Relaxed crystal structures

MoPt2Si3 (Pmc21), relaxed in PBE:
{"group": "Pmc2_1", "cell": {"a": 3.508, "b": 9.252, "c": 5.53}, "sites": [["Mo", "2a", 0, 0.1053, 0], ["Pt", "2a", 0, 0.2136, 0.4996], ["Pt", "2b", 0.5, 0.4695, 0.499], ["Si", "2a", 0, 0.3731, 0.156], ["Si", "2b", 0.5, 0.0639, 0.3263], ["Si", "2b", 0.5, 0.2778, 0.8161]]}

Mo5Si2P (I4/mcm), relaxed in PBE:
{"group": "I4/mcm", "cell": {"a": 9.605, "c": 4.942}, "sites": [["Mo", "4b", 0, 0.5, 0.25], ["Mo", "16k", 0.075, 0.2202, 0], ["P", "4a", 0, 0, 0.25], ["Si", "8h", 0.1672, 0.6672, 0]]}

Mo5Si2P (Fmmm), relaxed in PBE:
{"group": "Fmmm", "cell": {"a": 13.534, "b": 13.635, "c": 4.94}, "sites": [["Mo", "8i", 0, 0, 0.2531], ["Mo", "16o", 0.101, 0.1743, 0], ["Mo", "16o", 0.1806, 0.0983, 0.5], ["P", "8g", 0.1641, 0, 0], ["Si", "8h", 0, 0.1684, 0.5], ["Si", "8f", 0.25, 0.25, 0.25]]}

V5MoSi2 (P-4m2), relaxed in PBE:
{"group": "P-4m2", "cell": {"a": 4.722, "c": 4.763}, "sites": [["Mo", "1a", 0, 0, 0], ["V", "1d", 0, 0, 0.5], ["V", "4k", 0.2516, 0.5, 0.248], ["Si", "2g", 0, 0.5, 0.7434]]}

MoFeSi (Cmcm), relaxed in PBE:
{"group": "Cmcm", "cell": {"a": 4.678, "b": 8.194, "c": 7.793}, "sites": [["Mo", "8f", 0, 0.3324, 0.0643], ["Si", "4a", 0, 0, 0], ["Si", "4c", 0, 0.8168, 0.25], ["Fe", "8g", 0.2512, 0.076, 0.25]]}

Ti3Mo3Si2 (R32), relaxed in PBE:
{"group": "R32", "cell": {"a": 6.979, "c": 8.52}, "sites": [["Ti", "9d", 0.7418, 0, 0], ["Mo", "9e", 0.2509, 0, 0.5], ["Si", "6c", 0, 0, 0.2505]]}

Mo5Si3C (P63/mcm), relaxed in PBE:
{"group": "P6_3/mcm", "cell": {"a": 7.309, "c": 5.231}, "sites": [["Mo", "4d", "1/3", "2/3", 0], ["Mo", "6g", 0.2316, 0, 0.25], ["Si", "6g", 0.5956, 0, 0.25], ["C", "2b", 0, 0, 0]]}

V5MoSi2 (P42/mcm), relaxed in PBE:
{"group": "P4_2/mcm", "cell": {"a": 6.658, "c": 4.803}, "sites": [["Mo", "2b", 0, 0, 0.25], ["V", "2d", 0.5, 0.5, 0.25], ["V", "8n", 0.1272, 0.6238, 0], ["Si", "4i", 0.2554, 0.2554, 0]]}

V5MoSi2 (P42/nnm), relaxed in PBE:
{"group": "P4_2/nnm", "origin": 1, "cell": {"a": 6.686, "c": 4.75}, "sites": [["Mo", "2a", 0, 0, 0], ["V", "2b", 0, 0, 0.5], ["V", "8k", 0.1234, 0.6234, 0.25], ["Si", "4e", 0.25, 0.25, 0.25]]}

MoCoSi (Cmcm), relaxed in PBE:
{"group": "Cmcm", "cell": {"a": 4.743, "b": 8.092, "c": 7.662}, "sites": [["Mo", "8f", 0, 0.3307, 0.0661], ["Si", "4a", 0, 0, 0], ["Si", "4c", 0, 0.8128, 0.25], ["Co", "8g", 0.2513, 0.0741, 0.25]]}
